Relaxed surfaces of ScTe2Sb4 (R-3m)

Miller indices refer to the conventional cell with roughly a = 4.2 Å, c = 41.3 Å. A slab's termination, or an adsorbate's site, needn't be the most stable one. Unless it was free, the lattice is the bulk crystal's, which may come from another functional.

A (10-17) slab (16 Sb, 4 Sc and 8 Te atoms), relaxed in r2SCAN+D4:
28
Lattice="4.1791 0 0 -2.0896 16.5079 0 0 0 24.6159" pbc="T T F"
Sb 2.09 2.621 7.668
Sb 2.09 7.346 7.742
Te 0 14.289 7.745
Te 0 10.37 7.759
Sb 0 0.692 7.947
Sb 0 5.402 7.869
Sc 2.09 12.335 8.139
Sb 2.09 3.001 10.506
Sb 2.09 7.694 10.584
Sb 0 9.652 10.625
Sc 0 14.488 10.596
Sb 0 4.958 10.716
Te 0 0.032 10.81
Te 2.09 12.536 10.923
Te 2.09 2.121 13.693
Te 0 14.625 13.806
Sb 0 9.699 13.899
Sc 0 0.168 14.02
Sb 0 5.004 13.991
Sb 2.09 6.963 14.032
Sb 2.09 11.655 14.11
Sc 2.09 2.322 16.477
Sb 0 9.255 16.747
Sb 0 13.965 16.669
Te 0 0.367 16.871
Te 0 4.286 16.857
Sb 2.09 7.31 16.874
Sb 2.09 12.035 16.948

A (0001) slab (4 Sb, 1 Sc and 2 Te atoms), relaxed in r2SCAN+D4 with the first 2 atoms held:
7
Lattice="4.1791 0 0 -2.0896 3.6192 0 0 0 26.4797" pbc="T T F"
Sb 2.09 1.206 11.552
Sb 0 0 13.128
Sb 0 0 7.492
Sb 0 2.413 9.066
Te 0 2.413 15.563
Sc 2.09 1.206 17.298
Te 0 0 18.862

A (10-11) slab (16 Sb, 4 Sc and 8 Te atoms), relaxed in r2SCAN+D4:
28
Lattice="4.1791 0 0 -2.0896 14.2356 0 0 0 28.8437" pbc="T T F"
Sb 2.09 3.137 7.55
Te 0 11.864 8.098
Sb 0 5.009 8.153
Sc 2.09 13.486 9.209
Sb 2.09 8.172 9.4
Te 2.09 1.312 9.763
Sb 0 9.86 10.402
Sb 0 4.433 10.942
Sb 2.09 6.267 11.705
Te 2.09 12.562 11.827
Sc 2.09 0.166 12.763
Sb 0 8.602 13.322
Te 0 1.992 13.521
Sb 2.09 10.225 14.375
Sb 2.09 4.93 14.469
Te 0 13.164 15.323
Sb 0 6.554 15.522
Sc 0 0.754 16.08
Te 2.09 2.594 17.017
Sb 2.09 8.888 17.138
Sb 0 10.722 17.902
Sb 0 5.296 18.442
Te 2.09 13.844 19.081
Sb 2.09 6.984 19.443
Sc 2.09 1.67 19.635
Te 0 3.292 20.746
Sb 0 10.147 20.691
Sb 2.09 12.019 21.294

A (11-29) slab (24 Sb, 6 Sc and 12 Te atoms), relaxed in r2SCAN+D4:
42
Lattice="7.2385 0 0 -1.2064 15.5078 0 0 0 25.789" pbc="T T F"
Te -0.023 12.303 7.349
Sb 4.667 2.348 7.788
Sb 6.142 6.422 7.937
Sb 0.018 3.647 7.984
Te 4.375 15.21 8.031
Sc 2.306 13.223 8.419
Sb 0.958 8.318 8.632
Te 3.723 10.894 9.163
Sb 2.356 5.986 9.56
Sb 1.139 1.645 9.759
Sc 6.213 12.151 9.943
Sb 4.779 7.316 10.275
Sb 3.632 2.89 10.426
Te 1.232 13.717 10.943
Te 0.109 9.761 11.086
Sb 5.951 5.055 11.565
Sb 4.833 0.596 11.664
Sc 2.604 11.296 11.768
Sb 1.192 6.436 12.136
Sb 0.03 2.049 12.354
Te 4.948 12.764 12.559
Te 3.496 8.96 13.23
Sb 2.383 4.168 13.435
Sb 0.014 15.288 13.653
Sc 5.84 10.429 14.021
Sb 4.818 5.62 14.125
Sb 3.7 1.162 14.224
Te 1.097 11.964 14.703
Te -0.026 8.007 14.846
Sb 6.019 3.327 15.363
Sb 3.666 14.409 15.514
Sc 2.232 9.573 15.845
Sb 1.273 4.572 16.03
Sb 0.057 0.231 16.229
Te 4.722 10.831 16.626
Sb 0.249 13.406 17.157
Sc 6.139 8.501 17.37
Sb 2.394 2.569 17.805
Te 4.07 6.514 17.758
Sb 2.303 15.302 17.852
Sb 4.984 3.868 18.001
Te 1.229 9.422 18.44

A (11-29) slab (36 Sb, 9 Sc and 18 Te atoms), relaxed in r2SCAN+D4:
63
Lattice="7.2385 0 0 -1.2064 15.5078 0 0 0 31.5227" pbc="T T F"
Te 0.014 12.253 7.286
Sb 4.667 2.319 7.844
Sb 6.131 6.391 7.932
Sb 0.005 3.627 8.009
Te 4.414 15.192 8.067
Sc 2.339 13.182 8.373
Sb 0.964 8.277 8.598
Te 3.728 10.863 9.137
Sb 2.356 5.969 9.621
Sb 1.137 1.621 9.785
Sc 6.205 12.146 9.864
Sb 4.784 7.319 10.28
Sb 3.621 2.871 10.484
Te 1.22 13.74 10.847
Te 0.134 9.748 11.012
Sb 5.968 5.076 11.584
Sb 4.823 0.548 11.686
Sc 2.592 11.296 11.807
Sb 1.194 6.475 12.177
Sb 0.007 1.991 12.37
Te 4.979 12.786 12.479
Te 3.649 8.94 13.157
Sb 2.398 4.227 13.474
Sb 0.014 15.194 13.63
Sc 6.026 10.44 13.872
Sb 4.806 5.692 14.113
Sb 3.642 1.117 14.243
Te 1.253 11.885 14.367
Te -0.015 8.098 15.11
Sb 6.025 3.41 15.36
Sb 3.641 14.343 15.515
Sc 2.413 9.595 15.761
Sb 1.184 4.847 16.008
Sb 0.007 0.273 16.163
Te 4.841 11.092 16.413
Te 3.573 7.305 17.156
Sb 2.39 2.566 17.28
Sb 0.02 13.498 17.409
Sc 6.038 8.75 17.651
Sb 4.812 3.996 17.893
Sb 2.428 14.963 18.049
Te 1.176 10.251 18.366
Te -0.153 6.404 19.043
Sb 6.025 1.691 19.153
Sb 3.631 12.716 19.346
Sc 2.234 7.894 19.716
Sb 1.209 3.135 19.837
Sb 6.096 14.115 19.939
Te 4.692 9.443 20.51
Te 3.606 5.451 20.676
Sb 2.411 0.811 21.039
Sb 0.042 11.871 21.242
Sb 4.895 2.062 21.737
Sc 5.859 7.045 21.658
Sb 2.47 13.221 21.902
Te 1.098 8.327 22.385
Sb 3.862 10.913 22.925
Sc 2.487 6.008 23.15
Sb 6.027 0.055 23.514
Te 0.412 3.999 23.456
Sb 5.933 12.799 23.59
Sb 1.365 1.363 23.679
Te 4.812 6.938 24.237

A (1 2 -3 11) slab (32 Sb, 8 Sc and 16 Te atoms), relaxed in r2SCAN+D4:
56
Lattice="11.0569 0 0 -3.9489 15.0451 0 0 0 25.8868" pbc="T T F"
Te -0.178 12.533 7.298
Sb 7.793 2.721 7.862
Sb -1.553 6.683 8.009
Te 8.31 0.053 8.503
Sb -0.654 3.872 8.481
Te 6.99 11.497 8.643
Sc 2.028 13.395 8.618
Sb 0.334 8.604 8.983
Sb 5.43 6.017 9.121
Sb 3.935 1.941 9.487
Sc -1.735 12.569 9.642
Sb 7.63 7.697 9.874
Te 3.089 11.13 9.883
Sb 6.309 3.415 10.227
Sb 1.504 6.269 10.186
Sb -0.052 1.977 10.581
Te 0.5 14.431 10.77
Sc 5.648 12.066 10.984
Sb 3.943 7.441 11.112
Te -0.729 10.365 11.268
Sb 2.362 3.203 11.532
Sb 8.629 5.752 11.741
Te -3.201 13.632 11.99
Sb 7.218 1.294 12.087
Sc 1.698 11.821 12.281
Sb 0.021 7.084 12.5
Te 6.303 9.889 12.773
Sb 9.538 2.799 12.889
Sb 4.678 5.405 12.998
Te 3.965 13.36 13.114
Sb 3.139 1.121 13.387
Sc -2.487 11.429 13.606
Sb 6.999 6.91 13.8
Te 2.411 9.617 13.896
Sb 5.587 2.452 14.146
Sb 0.797 5.001 14.355
Te -0.061 12.884 14.618
Sb 10.273 0.763 14.775
Sc 4.619 11.183 14.903
Te -1.29 8.819 15.117
Sb 3.212 6.227 15.306
Sb 1.655 1.935 15.701
Sb 7.907 4.79 15.66
Sb 6.586 0.507 16.013
Te 7.178 12.119 16.004
Sc 0.946 10.68 16.245
Sb -0.776 6.263 16.4
Sb 8.786 2.188 16.766
Sb -1.124 14.645 16.904
Te 3.277 11.753 17.244
Sc 8.239 9.854 17.269
Sb 3.813 4.332 17.406
Te 5.906 8.152 17.383
Sb 4.713 1.521 17.878
Sb 6.423 5.483 18.025
Te -0.612 10.716 18.589

A (1 2 -3 14) slab (36 Sb, 9 Sc and 18 Te atoms), relaxed in r2SCAN+D4 with the first 28 atoms held:
63
Lattice="11.0569 0 0 0 15.5547 0 0 0 26.0445" pbc="T T F"
Te 5.528 0.193 11.037
Sb 7.108 4.754 11.09
Sb 8.688 9.243 11.11
Sc 10.267 13.87 11.192
Sb 0.79 2.943 11.275
Sb 2.369 7.432 11.295
Te 3.949 11.993 11.347
Sb 3.159 4.193 12.337
Te 1.58 15.187 12.285
Sb 4.739 8.682 12.357
Sc 6.318 13.309 12.44
Sb 7.898 2.381 12.522
Sb 9.477 6.871 12.542
Te 0 11.431 12.595
Te 8.688 14.625 13.532
Sb 10.267 3.631 13.584
Sb 0.79 8.121 13.605
Sc 2.369 12.748 13.687
Sb 3.949 1.82 13.769
Sb 5.528 6.309 13.79
Te 7.108 10.87 13.842
Sb 6.318 3.07 14.832
Te 4.739 14.064 14.78
Sb 7.898 7.559 14.852
Sc 9.477 12.186 14.935
Sb 0 1.259 15.017
Sb 1.58 5.748 15.037
Te 3.159 10.309 15.09
Sb 1.603 4.762 7.344
Te 4.663 14.054 7.452
Te 2.418 2.077 7.64
Sb 3.23 8.587 7.749
Sb 4.178 5.828 8.067
Sb 8.546 4.226 8.658
Te 0.697 13.743 8.667
Sb 10.1 8.137 8.844
Sc 6.854 14.881 8.809
Te 8.976 1.386 8.899
Sb 5.162 10.299 8.891
Sc 0.632 0.842 9.336
Sb 11.034 5.307 9.69
Sb 1.344 9.556 9.69
Sc 3.321 14.296 9.887
Sb 4.703 3.696 9.97
Te 7.943 12.643 10.029
Sb 6.328 7.991 10.061
Te 0.81 13.442 16.044
Sb 2.414 2.409 16.106
Sb 4.099 6.63 16.219
Sc 5.577 11.658 16.294
Sb 7.363 0.867 16.357
Sb 8.752 5.256 16.447
Te 10.428 9.29 17.059
Sb 3.571 0.006 17.171
Sb 9.587 2.407 17.22
Sc 1.716 11.087 17.269
Te 8.018 12.566 17.296
Sb 0.116 6.575 17.407
Te 5.751 8.244 18.028
Sb 4.581 4.491 18.157
Sb 5.517 1.726 18.362
Te 3.98 11.808 18.634
Sb 7.062 5.858 18.736

A (1 1 -2 15) slab (28 Sb, 7 Sc and 14 Te atoms), relaxed in r2SCAN+D4 with the first 21 atoms held:
49
Lattice="7.2385 0 0 -1.2064 17.6168 0 0 0 28.4971" pbc="T T F"
Sc 2.413 8.942 11.793
Sb 2.413 16.114 11.885
Te 3.619 6.376 12.497
Sb 4.826 3.039 12.635
Sb 3.619 13.606 12.633
Te 4.826 10.27 12.77
Sb 6.032 0.531 13.383
Sc 6.032 7.703 13.475
Sb 6.032 14.875 13.567
Te 0 5.136 14.18
Sb 1.206 1.8 14.317
Sb 0 12.367 14.315
Te 1.206 9.03 14.453
Sb 1.206 16.909 15.065
Sc 2.413 6.464 15.157
Sb 2.413 13.635 15.249
Te 3.619 3.897 15.862
Sb 4.826 0.561 16
Sb 3.619 11.128 15.997
Te 4.826 7.791 16.135
Sb 4.826 15.67 16.748
Te -0.139 11.18 7.747
Te 4.365 13.657 8.907
Sc 2.205 11.723 8.998
Te 3.51 9.267 9.117
Sb 3.427 16.286 9.214
Sb 6.032 17.459 9.672
Sc 6.047 10.15 10.13
Sb 6.183 2.586 10.165
Te -0.012 7.668 10.839
Sb -0.092 15.087 10.94
Sb 0.926 4.243 11.406
Te 0.995 11.596 11.537
Sb 2.402 1.796 11.736
Sc 5.952 5.12 17.076
Sb 5.955 12.412 17.063
Sb 0.037 9.847 17.475
Sb 0.072 16.816 17.674
Te 1.037 6.681 17.761
Te 0.012 2.741 17.988
Sc 2.287 4.293 18.254
Sb 2.291 11.18 18.53
Sb 1.418 14.307 18.567
Sb 3.953 8.313 18.904
Sb 4.023 15.685 19.474
Te 4.554 5.54 19.63
Sb 5.095 12.151 19.843
Sb 6.24 9.497 20.15
Sb -0.679 14.438 20.61

A (1 1 -2 15) slab (40 Sb, 10 Sc and 20 Te atoms), relaxed in r2SCAN+D4 with the first 21 atoms held:
70
Lattice="7.2385 0 0 -1.2064 17.6168 0 0 0 33.5444" pbc="T T F"
Sb 1.206 1.8 14.317
Sb 0 12.367 14.315
Te 1.206 9.03 14.453
Sb 1.206 16.909 15.065
Sc 2.413 6.464 15.157
Sb 2.413 13.635 15.249
Te 3.619 3.897 15.862
Sb 4.826 0.561 16
Sb 3.619 11.128 15.997
Te 4.826 7.791 16.135
Sb 4.826 15.67 16.748
Sc 6.032 5.224 16.84
Sb 6.032 12.396 16.932
Te 0 2.658 17.545
Sb 0 9.888 17.68
Sb 0 16.938 17.682
Te 1.206 6.552 17.818
Sb 1.206 14.431 18.43
Sc 2.413 3.985 18.522
Sb 2.413 11.157 18.614
Te 3.619 1.419 19.227
Te -0.136 11.242 7.644
Sc 2.272 11.713 8.832
Te 4.39 13.728 8.911
Te 3.613 9.286 9.085
Sb 3.406 16.333 9.255
Sb 5.987 17.512 9.702
Sc 6.114 10.278 10.091
Sb 6.123 2.637 10.156
Te 0.032 7.771 10.732
Sb -0.09 15.131 10.969
Sb 0.938 4.277 11.307
Te 1.154 11.668 11.38
Sb 2.351 1.805 11.706
Sc 2.445 9.026 11.747
Sb 2.369 16.228 11.947
Te 3.623 6.464 12.493
Sb 4.774 2.992 12.647
Sb 3.584 13.682 12.616
Te 4.853 10.421 12.777
Sc 6.032 7.819 13.324
Sb 6.008 0.51 13.407
Sb 6.033 14.915 13.577
Te 0.004 5.163 14.007
Sb 3.7 8.661 19.183
Sb 3.629 15.677 19.376
Te 4.811 5.28 19.475
Sb 4.941 13.18 20.137
Sc 5.976 2.728 20.157
Sb 5.985 9.999 20.266
Te 0.056 0.163 20.887
Sb -0.083 7.481 21.061
Sb 0.098 14.434 21.092
Te 1.177 4.032 21.276
Sb 2.374 8.706 21.921
Sb 1.445 11.949 21.873
Sc 2.47 1.381 21.979
Sb 3.701 6.145 22.497
Te 4.726 2.973 22.829
Sb 3.865 13.171 22.771
Te 2.531 16.624 23.053
Sc 6.007 0.587 23.291
Sb 5.918 7.52 23.612
Sb 5.17 10.588 23.59
Sb 0.386 4.503 24.003
Te 1.074 1.775 24.648
Sb 0.538 11.922 24.561
Sb 1.595 8.369 24.751
Sb 2.719 5.75 25.163
Sb 3.056 10.601 25.63
